Relaxed structures from a DFT study of the reaction Si-CH3 + H2O → Si-OH + CH4 of one molecule with one Si-CH3 bond in hydrogenated amorphous silicon carbonitride (SiCN:H) with 39% H (modelled as Si36N22C28H54)

They can include metastable forms, forms that only their symmetry keeps from distorting, and reference structures, such as a clean host or a free molecule. Many lattices were held, and may come from another functional. Learned potentials proposed many of the starting structures, and made any amorphous part.

A cell of the film with the gas or its products, at a minimum along the reaction's path (28 C, 56 H, 22 N, 1 O and 36 Si atoms), relaxed in r2SCAN+rVV10:
143
Lattice="11.5693 0.2679 -0.4327 0.2692 11.4984 0.0281 -0.4302 0.0328 11.6362" pbc="T T T"
H 7.064 11.591 -0.205
H 5.509 7.782 -0.081
Si 4.594 1.289 -0.039
N 2.441 6.818 -0.032
C 7.89 11.038 0.267
H 8.29 3.369 0.436
Si 8.835 0.951 0.47
N 4.973 2.939 0.542
C 5.378 6.844 0.467
H 0.413 3.41 0.726
H 0.518 5.303 0.806
C 0.2 2.365 0.935
H 11.431 8.407 0.885
H 3.579 9.688 0.852
C 8.032 2.563 1.143
Si 3.427 3.628 1.099
H 8.497 6.488 1.124
Si 3.684 6.739 1.226
H 6.145 6.799 1.246
H 4.799 10.774 1.24
Si 1.782 1.458 1.346
H 11.034 2.655 1.304
C 0.744 8.791 1.286
C 5.067 0.211 1.393
Si 0.364 10.622 1.352
C 10.185 0.249 1.71
Si 6.287 3.042 1.706
Si 6.997 10.985 1.97
N 1.803 11.367 1.997
H 10.73 1.14 2.052
H 8.595 2.816 2.06
H 6.43 4.474 2.077
C 3.375 5.146 2.115
C 8.876 6.45 2.147
H 9.605 5.641 2.234
C 2.919 2.356 2.426
H 9.351 7.402 2.399
H 4.088 8.862 2.454
H 11.59 6.815 2.594
C 3.489 7.963 2.643
H 4.295 5 2.708
Si 4.33 1.2 2.761
H 8.048 6.263 2.833
Si 1.677 8.38 2.865
N 6.304 9.733 3.006
N 7.805 0.329 3.119
N 5.734 2.173 3.131
H 6.895 8.939 3.262
Si 9.695 11.212 3.382
C 0.939 6.829 3.546
H 9.634 9.725 3.451
Si 2.137 5.412 3.588
Si 2.142 11.26 3.675
H 5.653 6.684 3.809
N 1.486 9.706 3.979
Si 2.102 2.587 4.065
N 1.155 4.039 4.066
C 3.943 11.518 4.094
Si 6.889 1.391 4.153
Si 4.322 7.247 4.191
N 1.063 1.185 4.294
H 7.359 3.579 4.444
Si 5.367 10.313 4.403
H 0.674 6.961 4.604
N 7.743 2.712 4.82
H 10.761 5.641 4.831
N 3.363 5.842 4.804
H 1.225 9.415 4.908
N 10.553 11.651 4.95
N 10.521 2.994 5.055
H 5.467 4.335 5.153
C 5.93 0.322 5.325
C 4.772 8.729 5.324
Si -0.016 4.141 5.393
H 9.553 8.557 5.422
Si -0.169 1.229 5.486
Si 4.177 0.995 5.627
C 3.237 2.703 5.602
Si 4.081 4.461 5.666
Si 8.994 3.026 5.932
H 3.895 9.021 5.92
H 5.539 8.386 6.037
H 8.357 9.692 6.067
C 9.344 9.248 6.245
H 6.801 11.665 6.257
O 8.756 4.598 6.374
H 1.543 10.074 6.397
Si 10.671 10.551 6.388
H 0.815 8.447 6.468
N 0.934 4.132 6.849
C 0.809 9.447 6.924
N 0.752 1.365 6.959
Si 1.914 2.703 7.034
H 1.491 4.98 6.98
N 3.825 0.211 7.112
H 9.301 4.936 7.093
H 9.289 8.661 7.168
H 4.519 10.782 7.17
N 4.061 4.866 7.345
N 8.579 2.062 7.355
H 7.657 2.484 7.545
H 4.218 5.835 7.606
H 5.508 2.826 8.13
H 7.196 10.947 8.121
C 10.645 11.425 8.076
Si 0.347 0.761 8.513
Si 4.33 3.652 8.546
H 2.898 8.563 8.472
Si 8.832 0.857 8.581
C 2.827 2.538 8.646
Si 1.682 9.425 8.573
Si 3.309 0.703 8.662
H 0.635 5.924 8.901
N 7.771 11.271 8.894
H 11.143 4.907 9.074
C 2.066 11.186 9.057
H 9.281 8.547 9.349
H 5.59 1.038 9.485
H 10.821 6.621 9.476
Si 10.921 10.278 9.602
N 0.201 2.091 9.69
H 4.661 4.321 9.82
C 0.034 5.602 9.757
N 0.63 8.807 9.84
C 4.684 0.626 9.936
H 6.669 9.221 10.021
C 9.415 9.298 10.143
Si 1.798 2.617 10.216
H 8.539 2.594 10.247
H 5.181 11.066 10.164
C 9.014 1.605 10.338
Si 7.789 10.173 10.278
Si 10.815 1.757 10.605
H 3.588 9.38 10.797
Si 1.924 11.188 10.887
H 9.672 8.736 11.048
N 2.011 3.995 11.28
Si 1.052 5.448 11.299
C 0.061 11.212 11.253
C 2.327 1.301 11.421
H 5.115 6.047 11.406
Si 1.379 8.441 11.402
C 2.771 9.648 11.477

A cell of the film after the reaction, with the volatile product taken out (27 C, 52 H, 22 N, 1 O and 36 Si atoms), relaxed in r2SCAN+rVV10:
138
Lattice="11.5693 0.2679 -0.4327 0.2692 11.4984 0.0281 -0.4302 0.0328 11.6362" pbc="T T T"
H 7.064 11.581 -0.22
Si 4.596 1.294 -0.053
H 5.524 7.793 -0.063
N 2.454 6.823 -0.042
C 7.89 11.03 0.255
H 8.286 3.36 0.416
Si 8.833 0.945 0.454
N 4.974 2.944 0.53
C 5.388 6.845 0.467
H 0.416 3.414 0.705
H 0.47 5.32 0.678
H 3.583 9.694 0.843
C 0.202 2.369 0.917
H 11.434 8.411 0.861
C 8.03 2.556 1.126
Si 3.427 3.631 1.085
Si 3.689 6.739 1.22
H 6.16 6.777 1.241
H 4.803 10.778 1.221
Si 1.783 1.46 1.329
H 11.036 2.659 1.287
C 0.747 8.794 1.268
Si 0.366 10.624 1.336
C 5.069 0.214 1.378
C 10.185 0.247 1.695
Si 6.29 3.042 1.694
H 10.727 1.14 2.036
H 8.597 2.811 2.04
Si 6.996 10.987 1.958
N 1.804 11.369 1.982
H 6.444 4.474 2.068
C 3.372 5.146 2.104
C 2.919 2.357 2.411
H 4.076 8.866 2.449
H 11.575 6.81 2.552
C 3.482 7.962 2.634
Si 4.329 1.201 2.746
H 4.287 4.994 2.704
Si 1.669 8.378 2.85
N 6.3 9.735 2.994
N 7.805 0.329 3.107
N 5.733 2.173 3.117
H 6.892 8.945 3.255
H 9.629 9.72 3.431
Si 9.695 11.208 3.367
C 0.92 6.824 3.517
Si 2.125 5.411 3.571
Si 2.14 11.258 3.66
H 5.641 6.681 3.806
Si 2.099 2.586 4.048
N 1.147 4.034 4.045
N 1.481 9.705 3.963
Si 6.886 1.391 4.14
C 3.94 11.519 4.078
Si 4.311 7.249 4.183
N 1.06 1.183 4.277
Si 5.362 10.315 4.39
H 7.331 3.582 4.455
H 0.64 6.952 4.573
N 7.734 2.714 4.81
H 10.748 5.628 4.809
N 3.344 5.845 4.792
H 1.211 9.418 4.891
N 10.555 11.641 4.935
N 10.515 2.983 5.038
H 5.453 4.344 5.135
C 5.927 0.322 5.311
C 4.764 8.732 5.313
Si -0.025 4.132 5.372
H 9.548 8.554 5.412
Si -0.171 1.222 5.471
Si 4.175 0.997 5.611
C 3.233 2.703 5.585
Si 4.068 4.465 5.651
Si 8.99 3.018 5.919
H 3.888 9.028 5.91
H 5.53 8.388 6.027
H 8.359 9.696 6.06
C 9.344 9.246 6.236
H 6.796 11.665 6.243
O 8.759 4.587 6.37
H 1.548 10.059 6.379
Si 10.675 10.546 6.375
H 0.817 8.434 6.466
N 0.924 4.122 6.827
N 0.751 1.36 6.943
C 0.812 9.439 6.913
Si 1.91 2.7 7.015
H 1.468 4.975 6.97
N 3.824 0.214 7.097
H 9.309 4.92 7.09
H 9.288 8.66 7.159
H 4.522 10.787 7.156
N 8.571 2.04 7.332
N 4.052 4.87 7.33
H 7.641 2.448 7.511
H 4.213 5.838 7.59
H 5.504 2.829 8.106
H 7.199 10.933 8.108
C 10.649 11.421 8.063
Si 0.348 0.759 8.499
Si 4.326 3.655 8.527
H 2.908 8.569 8.462
Si 3.31 0.707 8.647
Si 8.832 0.846 8.567
C 2.823 2.541 8.628
Si 1.688 9.427 8.561
H 0.825 6.049 8.851
N 7.774 11.259 8.881
C 2.07 11.188 9.044
H -0.225 4.682 9.278
H 10.914 6.622 9.319
H 9.291 8.542 9.338
H 5.593 1.046 9.47
C 0.168 5.643 9.626
Si 10.927 10.278 9.59
N 0.202 2.092 9.674
H 4.662 4.32 9.802
N 0.639 8.81 9.83
C 4.687 0.633 9.921
H 6.675 9.209 10.01
C 9.422 9.294 10.131
H 5.185 11.073 10.147
Si 1.799 2.618 10.2
H 8.533 2.584 10.231
C 9.014 1.597 10.323
Si 7.793 10.164 10.267
Si 10.815 1.759 10.589
H 3.597 9.386 10.789
Si 1.928 11.191 10.874
H 9.682 8.733 11.035
Si 1.074 5.46 11.234
C 0.064 11.215 11.238
N 2.017 3.998 11.262
C 2.329 1.304 11.405
H 5.116 6.062 11.388
Si 1.389 8.446 11.391
C 2.778 9.653 11.467

A cell of the film after the gas was taken out (28 C, 54 H, 22 N and 36 Si atoms), relaxed in r2SCAN+rVV10:
140
Lattice="11.5693 0.2679 -0.4327 0.2692 11.4984 0.0281 -0.4302 0.0328 11.6362" pbc="T T T"
C 7.859 11.098 0.092
Si 8.802 1.014 0.292
H 8.255 3.428 0.259
C 5.359 6.921 0.311
N 4.945 3.015 0.373
H 0.385 3.488 0.544
H 0.447 5.393 0.529
H 11.403 8.485 0.7
H 3.547 9.77 0.686
C 0.171 2.444 0.757
Si 3.398 3.704 0.926
C 7.999 2.623 0.967
H 11.005 2.736 1.127
Si 3.659 6.814 1.062
H 6.129 6.851 1.086
C 0.717 8.868 1.107
H 4.77 10.847 1.055
C 5.037 0.282 1.217
Si 1.75 1.534 1.17
Si 0.335 10.697 1.175
C 10.154 0.319 1.533
Si 6.26 3.107 1.538
Si 6.963 11.05 1.794
N 1.77 11.445 1.823
H 10.695 1.214 1.871
H 8.567 2.875 1.881
H 6.416 4.538 1.92
C 3.344 5.22 1.945
C 2.888 2.429 2.252
H 4.046 8.938 2.291
H 11.547 6.882 2.397
H 4.261 5.069 2.543
C 3.451 8.036 2.477
Si 4.295 1.268 2.586
Si 1.637 8.453 2.691
N 6.261 9.8 2.83
N 7.773 0.385 2.943
N 5.703 2.234 2.958
H 6.853 9.011 3.095
Si 9.668 11.28 3.206
H 9.615 9.791 3.273
Si 2.098 5.485 3.412
C 0.892 6.898 3.36
Si 2.1 11.335 3.503
H 5.612 6.756 3.65
N 1.442 9.78 3.802
Si 2.069 2.659 3.889
N 1.121 4.11 3.889
C 3.903 11.589 3.919
Si 6.857 1.446 3.977
Si 4.279 7.322 4.025
N 1.022 1.264 4.119
Si 5.325 10.383 4.227
H 7.299 3.622 4.256
H 0.615 7.028 4.416
N 7.706 2.769 4.639
N 3.318 5.916 4.635
H 10.746 5.717 4.665
H 1.155 9.497 4.726
N 10.524 11.723 4.774
Si 11.358 1.579 4.883
N 10.48 3.081 4.896
H 5.428 4.411 4.958
C 5.894 0.382 5.148
Si -0.039 4.212 5.226
H 9.53 8.643 5.235
C 4.729 8.803 5.156
C 3.209 2.773 5.425
Si 4.146 1.064 5.45
Si 4.045 4.533 5.486
H 8.554 5.585 5.529
H 3.85 9.1 5.748
Si 8.94 3.128 5.774
H 5.493 8.464 5.873
H 8.332 9.75 5.927
H 6.496 0.22 6.05
C 9.327 9.314 6.076
H 1.522 10.136 6.217
Si 10.647 10.627 6.215
H 0.785 8.514 6.306
C 8.648 4.874 6.357
N 0.917 4.202 6.672
N 0.721 1.44 6.783
H 1.464 5.053 6.815
C 0.784 9.52 6.75
N 3.798 0.286 6.94
Si 1.888 2.773 6.858
H 7.709 4.9 6.925
H 9.449 5.226 7.017
H 9.302 8.708 6.988
H 4.492 10.858 6.999
N 8.51 2.091 7.157
N 4.056 4.938 7.165
H 7.543 2.421 7.29
H 4.172 5.911 7.429
H 7.167 11.005 7.949
C 10.62 11.499 7.903
H 5.482 2.895 7.952
Si 0.319 0.837 8.339
H 2.877 8.644 8.299
Si 8.797 0.922 8.404
Si 4.305 3.724 8.37
Si 1.657 9.504 8.399
Si 3.283 0.779 8.489
C 2.8 2.614 8.471
H 11.313 5.016 8.694
H 0.785 6.119 8.696
N 7.742 11.33 8.722
C 2.04 11.264 8.884
H 10.872 6.679 9.164
H 9.264 8.616 9.17
H 5.564 1.116 9.313
Si 10.896 10.353 9.428
N 0.173 2.167 9.515
C 0.134 5.71 9.475
H 4.641 4.392 9.642
N 0.609 8.886 9.668
C 4.658 0.704 9.763
H 6.646 9.276 9.848
Si 1.771 2.693 10.041
C 9.394 9.366 9.967
H 5.156 11.144 9.989
H 8.502 2.658 10.069
Si 7.763 10.232 10.104
C 8.982 1.671 10.162
Si 10.783 1.834 10.429
H 3.568 9.462 10.633
Si 1.896 11.266 10.713
H 9.656 8.802 10.867
N 1.99 4.072 11.104
Si 1.044 5.533 11.077
C 0.034 11.29 11.078
C 2.299 1.378 11.246
H 5.088 6.141 11.23
Si 1.358 8.519 11.229
C 2.746 9.728 11.308
H 6.602 11.681 11.253
Si 4.136 1.398 11.425
N 1.995 6.931 11.434
H 5.067 7.904 11.421

A cell of the film with the gas or its products, at a minimum along the reaction's path (28 C, 56 H, 22 N, 1 O and 36 Si atoms), relaxed in r2SCAN+rVV10:
143
Lattice="11.2074 -0.1609 0 -0.1613 11.5685 -0.4409 -0.002 -0.445 11.0987" pbc="T T T"
C 0.996 7.947 -0.155
C 5.536 8.347 -0.247
Si 3.715 2.145 -0.014
N 8.151 6.82 0.095
H 0.071 8.463 0.143
N 3.372 3.842 0.211
C 5.625 2.376 0.334
N 6.509 10.959 0.263
Si 7.532 5.229 0.399
Si 4.696 6.83 0.418
H 6.212 0.288 0.721
H 1.539 7.633 0.731
H 10.03 10.553 0.668
N 5.788 5.441 0.759
N 9.021 10.542 0.794
H 8.607 7.269 0.886
Si 2.816 11.038 0.851
Si 5.768 9.642 1.022
Si 4.904 3.975 1.076
H 5.924 1.799 1.219
N 3.159 1.206 1.326
H 9.483 4.128 1.285
H 0.594 11.284 1.416
H 3.062 8.042 1.742
N 4.246 10.227 1.666
C 8.549 4.452 1.763
H 0.295 2.235 1.91
C 3.695 7.175 1.929
C 1.373 10.758 1.976
H 3.052 6.31 2.127
N 7.025 9.088 2.057
H 1.082 9.703 2.065
H 8.067 3.557 2.175
Si 8.524 9.877 2.358
H 0.188 4.759 2.616
H 8.783 5.105 2.605
H 6.878 8.239 2.598
H 10.399 11.013 2.605
H 9.495 8.793 2.68
C 4.268 3.613 2.771
H 4.275 7.398 2.82
Si 3.433 1.94 2.937
H 6.459 5.574 2.872
H 3.57 4.421 3.026
H 5.684 1.238 3.321
Si 4.408 10.728 3.339
Si 0.407 2.549 3.361
H 5.046 3.597 3.534
N 0.47 4.267 3.457
C 4.731 0.963 3.792
O 6.853 5.435 3.75
H 1.206 7.231 3.795
H 5.665 7.524 3.842
N 8.432 10.86 3.899
H 9.361 2.164 4.001
C 1.943 1.768 4.102
Si 1.707 -0.154 4.171
N 10.246 1.712 4.236
H 3.782 6.121 4.18
Si 10.176 -0.018 4.348
H 6.075 5.291 4.325
N 5.76 10.105 4.298
N 2.919 10.523 4.258
H 7.103 1.922 4.661
C 1.266 6.844 4.824
N 0.184 11.162 4.838
H 4.899 4.652 4.983
Si 0.488 5.131 4.952
H 9.313 5.669 4.96
Si 5.669 8.487 4.954
Si 7.075 11.093 5
Si 3.084 6.809 5.265
H 8.114 8.198 5.269
H 0.702 7.548 5.451
Si 4.947 1.277 5.607
C 6.804 1.369 5.561
C 9.979 5.139 5.653
H 9.552 4.144 5.821
C 3.975 8.394 5.8
Si 2.162 2.55 5.863
H 7.2 4.489 5.894
C 7.258 7.96 5.917
Si 3.346 10.18 5.894
N 1.498 4.168 5.986
H 7.198 6.867 5.998
Si 4.786 4.369 6.433
H 9.468 1.892 6.513
C 3.966 2.631 6.453
H 9.964 5.676 6.609
N 4.63 -0.089 6.717
C 6.656 4.157 6.789
H 0.13 2.177 6.925
C 3.609 5.831 6.879
C 7.255 10.664 6.891
Si 0.699 -0.113 6.993
Si 7.184 2.354 7.088
C 1.088 1.689 7.155
C 2.016 10.435 7.171
H 1.569 9.449 7.331
Si 1.999 5.034 7.412
Si 4.148 7.526 7.422
H 10.095 9.725 7.397
C 8.938 1.873 7.473
Si 7.152 8.875 7.539
H 6.986 4.821 7.596
C 10.289 10.783 7.629
H 1.012 6.122 7.671
Si 5.816 -0.176 7.995
N 5.639 8.146 8.036
Si 8.797 0.129 8.198
H 9.494 2.488 8.189
Si 4.41 2.25 8.258
C 6.111 1.588 8.428
H 10.72 10.768 8.646
Si 1.555 2.274 8.847
N 2.011 3.975 8.802
N 3.244 8.134 8.816
H 0.672 8.77 8.764
Si 2.923 11.03 8.78
N 4.635 3.868 8.868
C 4.744 10.6 8.987
H 7.673 4.069 9.133
H 6.911 6.265 9.123
H 5.559 4.084 9.232
H 9.104 8.619 9.19
C 8.028 8.841 9.291
C 3.11 1.328 9.361
Si 4.791 8.792 9.387
H 3.349 6.636 9.669
Si 1.81 8.616 9.699
H 0.44 2.075 9.819
Si 3.316 4.333 9.885
C 8.344 0.463 10.037
Si 6.962 1.865 10.075
H 8.917 3.408 10.13
C 7.829 3.568 10.093
Si 7.21 7.342 10.105
H 5.133 -0.334 10.287
N 2.338 10.187 10.292
N 3.524 5.908 10.366
H 0.689 6.596 10.403
H 9.252 0.936 10.455
Si 7.983 10.394 10.513

A cell of the film with the gas or its products, at a minimum along the reaction's path (28 C, 56 H, 22 N, 1 O and 36 Si atoms), relaxed in r2SCAN+rVV10:
143
Lattice="11.2074 -0.1609 0 -0.1613 11.5685 -0.4409 -0.002 -0.445 11.0987" pbc="T T T"
C 0.893 7.942 -0.223
C 5.446 8.304 -0.237
Si 3.618 2.105 -0.006
H -0.015 8.498 0.06
N 3.214 3.787 0.238
N 6.436 10.915 0.246
N 7.996 6.792 0.28
C 5.513 2.357 0.366
Si 4.528 6.824 0.426
Si 7.307 5.212 0.589
N 5.566 5.426 0.726
H 1.385 7.582 0.672
H 9.965 10.596 0.721
H 6.185 0.263 0.77
N 8.957 10.528 0.833
Si 2.761 10.99 0.858
Si 5.7 9.609 1.021
Si 4.741 3.956 1.099
H 8.078 7.334 1.143
H 10.005 6.458 1.175
N 3.09 1.154 1.343
H 5.783 1.778 1.26
H 0.537 11.206 1.437
H 2.882 8.058 1.74
N 4.2 10.199 1.683
H 0.231 2.142 1.933
C 3.548 7.22 1.941
O 10.496 6.364 2.01
C 1.325 10.688 1.991
N 6.97 9.067 2.063
H 1.047 9.629 2.082
C 7.877 4.535 2.236
H 2.934 6.345 2.184
H 8.96 4.393 2.293
H 7.394 3.562 2.411
Si 8.461 9.87 2.389
H 10.337 7.204 2.467
H 0.133 4.742 2.639
H 10.345 10.962 2.631
H 6.753 8.297 2.694
H 9.426 8.778 2.724
C 4.134 3.591 2.796
H 4.145 7.488 2.81
Si 3.378 1.888 2.953
H 3.386 4.361 3.026
H 7.579 5.198 3.059
H 5.656 1.223 3.336
Si 0.365 2.493 3.374
Si 4.381 10.697 3.353
N 0.431 4.202 3.451
H 4.904 3.643 3.567
Si 1.507 11.357 3.743
C 4.706 0.936 3.806
H 1.222 7.155 3.76
H 5.707 7.427 3.87
N 8.389 10.821 3.937
H 9.322 2.113 4.044
C 1.899 1.704 4.116
H 3.807 6.082 4.165
N 10.209 1.662 4.272
N 5.735 10.054 4.313
N 2.895 10.487 4.269
Si 10.138 -0.065 4.379
H 7.096 1.884 4.702
C 1.271 6.788 4.796
H 5.085 4.662 4.943
Si 0.477 5.081 4.929
H 9.344 5.68 4.912
N 0.146 11.096 4.852
Si 5.658 8.433 4.972
Si 7.035 11.056 5.041
Si 3.085 6.756 5.243
H 8.115 8.183 5.32
H 0.709 7.502 5.413
Si 4.922 1.253 5.624
C 6.78 1.338 5.6
C 9.969 5.13 5.628
H 9.511 4.148 5.789
C 3.964 8.349 5.795
Si 2.14 2.506 5.864
C 7.25 7.929 5.95
Si 3.331 10.144 5.901
N 1.476 4.121 5.976
H 7.199 6.835 6.039
H 7.237 4.54 6.061
Si 4.809 4.35 6.363
C 3.954 2.621 6.454
H 9.448 1.887 6.582
H 9.949 5.673 6.58
N 4.609 -0.117 6.73
H 0.103 2.132 6.898
C 6.638 4.129 6.886
C 3.609 5.775 6.856
C 7.219 10.63 6.932
Si 0.666 -0.158 7.003
C 1.056 1.643 7.146
Si 7.155 2.324 7.136
C 1.99 10.395 7.167
H 1.55 9.405 7.316
Si 1.99 4.987 7.393
Si 4.123 7.471 7.416
C 8.905 1.851 7.533
H 10.062 9.693 7.452
H 1.025 6.097 7.645
Si 7.118 8.835 7.581
C 10.258 10.756 7.66
H 6.897 4.719 7.772
Si 5.779 -0.193 8.027
N 5.607 8.091 8.056
Si 8.762 0.102 8.239
Si 4.373 2.254 8.286
H 9.444 2.459 8.27
C 6.074 1.576 8.475
H 0.632 8.774 8.719
H 10.702 10.761 8.672
Si 1.503 2.233 8.837
N 1.955 3.931 8.784
N 3.196 8.095 8.79
Si 2.883 10.999 8.778
N 4.568 3.834 8.964
C 4.696 10.562 8.992
H 6.932 6.196 9.169
H 5.486 4.073 9.325
H 9.054 8.554 9.254
C 7.978 8.782 9.348
C 3.057 1.292 9.355
H 7.884 4.05 9.386
Si 4.732 8.752 9.384
H 3.185 6.589 9.664
Si 1.757 8.592 9.663
H 0.386 2.028 9.806
Si 3.211 4.296 9.92
C 8.293 0.428 10.077
Si 6.899 1.845 10.149
Si 7.134 7.28 10.162
H 5.079 -0.388 10.305
C 7.817 3.524 10.347
H 0.557 6.613 10.316
N 2.299 10.145 10.29
N 3.347 5.887 10.389
H 9.201 0.894 10.501
Si 7.929 10.354 10.536
H 8.869 3.292 10.59

A cell of the film with the gas or its products, at a minimum along the reaction's path (28 C, 56 H, 22 N, 1 O and 36 Si atoms), relaxed in r2SCAN+rVV10:
143
Lattice="11.2074 -0.1609 0 -0.1613 11.5685 -0.4409 -0.002 -0.445 11.0987" pbc="T T T"
C 5.676 8.275 -0.284
Si 3.862 2.069 -0.017
H 0.118 8.313 0.021
N 8.271 6.754 0.142
H 1.346 7.014 0.057
N 6.619 10.867 0.234
C 5.77 2.288 0.334
N 3.488 3.745 0.264
Si 4.921 6.759 0.44
Si 7.65 5.171 0.493
N 5.903 5.319 0.625
H 6.347 0.207 0.715
H 10.15 10.533 0.691
N 9.141 10.472 0.801
Si 2.936 10.976 0.84
H 8.696 7.237 0.931
Si 5.873 9.557 1.011
Si 5.053 3.885 1.063
H 6.05 1.707 1.223
N 3.315 1.141 1.324
H 2.254 8.074 1.42
N 4.353 10.162 1.65
H 0.94 -0.047 1.863
H 0.505 2.329 1.908
C 1.457 10.838 1.948
O 4.558 7.248 1.959
H 0.994 9.85 1.963
C 8.303 4.586 2.143
N 7.138 9.029 2.052
H 9.396 4.525 2.171
C 1.81 7.691 2.329
H 0.731 7.863 2.337
H 7.915 3.58 2.363
H 2.01 6.62 2.389
Si 8.639 9.81 2.361
H 6.952 8.197 2.607
H 10.513 10.894 2.607
H 0.515 4.807 2.695
H 4.324 6.627 2.663
H 9.592 8.71 2.695
C 4.45 3.561 2.775
Si 3.595 1.888 2.932
H 3.743 4.367 3.015
H 7.973 5.248 2.955
H 2.28 8.215 3.16
H 5.84 1.174 3.316
Si 4.542 10.661 3.32
Si 0.57 2.553 3.378
H 5.221 3.562 3.545
N 0.57 4.275 3.556
C 4.886 0.9 3.787
H 9.508 2.089 3.904
H 5.834 7.362 3.877
N 8.56 10.802 3.902
C 2.103 1.754 4.112
H 3.625 6.137 4.06
Si 1.848 -0.165 4.165
N 10.391 1.652 4.172
N 3.051 10.489 4.242
Si 10.309 -0.08 4.329
N 5.886 10.018 4.291
H 0.887 7.463 4.409
H 7.27 1.853 4.664
N 0.325 11.139 4.828
H 5.207 4.719 4.898
Si 5.8 8.392 4.941
Si 7.201 11.023 5.003
Si 0.568 5.063 5.095
H 9.427 5.629 5.182
C 1.252 6.815 5.205
Si 3.122 6.786 5.294
H 8.256 8.147 5.268
Si 5.101 1.235 5.602
C 6.956 1.311 5.565
H 9.595 3.952 5.731
C 10.047 4.947 5.778
C 4.094 8.338 5.78
Si 2.328 2.509 5.882
C 7.401 7.9 5.915
Si 3.497 10.147 5.873
H 7.397 4.502 5.984
H 7.348 6.807 6.016
N 1.638 4.107 6.056
H 0.837 7.228 6.134
Si 4.976 4.357 6.315
C 4.144 2.621 6.438
H 9.627 1.827 6.531
N 4.783 -0.127 6.707
C 6.808 4.109 6.823
H 10.007 5.29 6.82
C 3.771 5.764 6.837
H 0.299 2.144 6.94
C 7.385 10.605 6.895
Si 0.845 -0.154 6.986
Si 7.337 2.301 7.094
C 2.171 10.4 7.142
C 1.25 1.641 7.17
H 1.733 9.408 7.269
Si 4.292 7.454 7.4
H 10.24 9.669 7.36
C 9.087 1.811 7.485
Si 2.188 4.962 7.465
Si 7.288 8.814 7.538
C 10.432 10.723 7.61
H 7.085 4.718 7.691
H 1.221 6.038 7.792
Si 5.952 -0.213 8.002
N 5.775 8.077 8.015
Si 8.938 0.061 8.197
H 9.641 2.417 8.211
Si 4.574 2.265 8.277
C 6.266 1.56 8.445
H 0.83 8.884 8.632
H 10.858 10.692 8.628
N 3.374 8.036 8.798
Si 3.064 10.973 8.767
Si 1.719 2.216 8.869
N 2.181 3.916 8.858
N 4.778 3.849 8.97
C 4.875 10.529 8.972
H 7.089 6.184 9.119
H 9.249 8.556 9.176
H 8.107 3.981 9.306
H 5.709 4.072 9.307
C 8.171 8.763 9.288
C 3.272 1.271 9.353
Si 4.918 8.715 9.365
Si 1.9 8.563 9.594
H 0.329 6.812 9.734
H 0.602 2.003 9.836
H 3.371 6.595 9.894
C 8.488 0.373 10.038
Si 3.449 4.289 9.982
Si 7.13 1.796 10.105
Si 7.362 7.264 10.105
H 5.261 -0.422 10.285
C 8.091 3.452 10.268
N 2.464 10.1 10.278
H 9.151 3.204 10.448
H 9.402 0.832 10.459
C 0.873 7.324 10.539
Si 8.108 10.308 10.511
N 3.577 5.859 10.578
